Relaxed structures: P21 AsS2(100) on R-3c Al2O3(0001)

1 cell of AsS2(100) on 4 of Al2O3(0001), with [001] along [10-10]; the film is strained by +3.6% and −5.0% in the plane and +0.2% along its normal. The learned potential PET-MAD placed the film on the substrate, for up to three pairs of terminations. DFT then relaxed up to 6 Å on each side of the interface, with the rest of the substrate held and the rest of the film rigid, and the same atoms of each slab alone.

The strained slab of P21 AsS2(100) alone (32 As and 64 S atoms), relaxed in r2SCAN+rVV10:
96
Lattice="0 8.2256 0 -9.4981 0 0 0 0 40.96" pbc="T T F"
As -0.312 5.618 6.577
S -2.386 5.971 7.384
S -9.001 7.533 7.599
S -2.151 1.248 7.906
S -9.371 3.881 8.034
S -7.059 7.288 8.192
As -4.36 1.41 8.352
S -7.369 3.851 8.453
As -2.039 7.518 9.091
S -4.272 7.766 9.654
S -4.333 3.235 9.752
As -6.961 5.646 9.853
As -2.222 3.328 10.48
S -9.085 1.126 10.578
S -9.061 5.77 10.605
As -6.872 1.419 10.995
S -2.512 5.204 11.797
S -2.272 1.623 12.072
As -9.086 7.552 12.053
S -6.962 3.288 12.332
S -6.874 7.835 12.416
S -4.351 5.187 12.687
S -4.117 1.647 12.935
As -9.11 3.371 12.95
As -4.371 3.512 14.302
S -8.853 5.269 14.281
S -9.112 1.682 14.551
S -2.168 7.269 14.844
S -2.239 3.652 14.923
S -7.024 5.245 15.169
As -4.371 7.578 15.21
S -7.29 1.672 15.445
As -2.177 5.485 16.303
S -4.35 1.153 16.678
S -4.376 5.816 16.72
As -6.997 3.544 16.787
As -2.226 1.289 17.321
S -9.133 3.668 17.398
S -9.086 7.28 17.377
As -6.893 7.558 17.855
S -2.519 3.142 18.682
As -9.181 5.491 18.851
S -2.278 7.813 18.939
S -6.971 1.2 19.201
S -6.987 5.756 19.284
S -4.351 3.117 19.555
As -9.11 1.301 19.818
S -4.117 7.803 19.803
S -8.853 3.199 21.149
As -4.371 1.442 21.17
S -9.112 7.837 21.419
S -2.168 5.199 21.712
S -2.239 1.582 21.791
S -7.024 3.175 22.036
As -4.371 5.507 22.078
S -7.29 7.827 22.313
As -2.177 3.415 23.171
S -4.35 7.308 23.546
S -4.376 3.745 23.588
As -6.997 1.474 23.655
S -9.086 5.21 24.245
As -2.226 7.445 24.188
S -9.133 1.598 24.265
As -6.893 5.488 24.722
S -2.519 1.072 25.55
As -9.181 3.421 25.719
S -2.278 5.743 25.807
S -6.971 7.356 26.069
S -6.987 3.686 26.151
S -4.351 1.047 26.422
S -4.117 5.733 26.67
As -9.11 7.456 26.685
S -8.853 1.128 28.017
As -4.371 7.598 28.037
S -9.112 5.767 28.286
S -2.168 3.129 28.58
S -2.239 7.737 28.658
S -7.035 1.122 28.907
As -4.371 3.423 28.954
S -7.295 5.783 29.208
As -2.159 1.347 30.015
S -4.37 1.646 30.439
S -4.334 5.209 30.402
As -7.026 7.662 30.528
As -2.233 5.326 31.15
S -9.14 7.788 31.218
S -9.047 3.238 31.295
As -6.826 3.474 31.887
As -9.19 1.392 32.609
S -2.635 7.125 32.563
S -2.353 3.721 32.85
S -4.637 7.137 32.949
S -6.984 1.548 33.109
S -4.282 3.472 33.437
S -7.194 5.07 33.543
As -5.142 5.407 34.387
